Relaxed point defects in TlCu4S3 (P4/mmm)

Each is one defect in a periodic cell, named by the atoms that it adds and removes. Nearby atoms may have rearranged, and its site needn't be the most stable one. Unless it was free, the lattice is the bulk crystal's, which may come from another functional.

One Cu vacancy (Cu31S24Tl8), relaxed in r2SCAN:
63
Lattice="-7.7148 -7.7148 0 0 7.7148 9.4113 -15.4296 15.4296 18.8227" pbc="T T T"
S -7.715 0.008 4.717
S -3.854 0.014 4.718
S -3.854 3.843 4.718
Cu -7.715 -2.019 6.116
Cu -11.572 -1.929 6.229
Cu -9.659 0.003 6.183
Cu -5.77 0.003 6.183
Cu -7.715 1.929 6.201
Cu -3.846 1.929 6.249
Cu -5.77 3.854 6.183
Cu -1.956 3.854 6.208
S -9.635 1.929 7.432
S -5.794 1.929 7.432
S -5.808 5.776 7.418
S -1.907 5.797 7.418
Tl -7.715 7.678 9.404
Tl -11.541 3.842 9.462
Tl -7.715 3.793 9.544
Tl -3.826 7.73 9.462
S -13.513 1.929 11.409
S -9.673 1.929 11.368
S -9.661 5.771 11.444
S -5.768 5.771 11.444
Cu -9.5 3.788 12.612
Cu -13.491 3.852 12.645
Cu -7.715 5.799 12.645
Cu -9.654 7.72 12.645
Cu -5.776 7.72 12.645
Cu -3.847 9.644 12.62
Cu -11.572 5.786 12.713
Cu -7.715 9.644 12.653
S -11.576 7.729 14.129
S -11.576 11.558 14.129
S -7.715 11.565 14.128
Cu -15.43 5.876 15.528
Cu -15.43 9.644 15.504
Cu -19.287 5.786 15.64
Cu -17.386 7.718 15.619
Cu -13.474 7.718 15.619
Cu -13.474 11.569 15.619
Cu -9.659 11.569 15.594
Cu -11.583 9.644 15.661
S -17.322 9.644 16.847
S -13.537 9.644 16.847
S -13.523 13.511 16.83
S -9.622 13.49 16.83
Tl -15.43 11.609 18.815
Tl -19.318 11.557 18.873
Tl -11.603 15.445 18.873
Tl -15.43 15.494 18.955
S -21.186 9.644 20.779
S -17.346 9.644 20.82
S -17.376 13.516 20.855
S -13.483 13.516 20.855
Cu -21.359 11.503 22.023
Cu -17.215 15.499 22.023
Cu -13.644 15.499 22.023
Cu -11.582 17.358 22.031
Cu -17.369 11.567 22.056
Cu -19.287 13.501 22.124
Cu -15.43 13.489 22.056
S -15.43 15.45 23.521
S -15.43 19.267 23.521
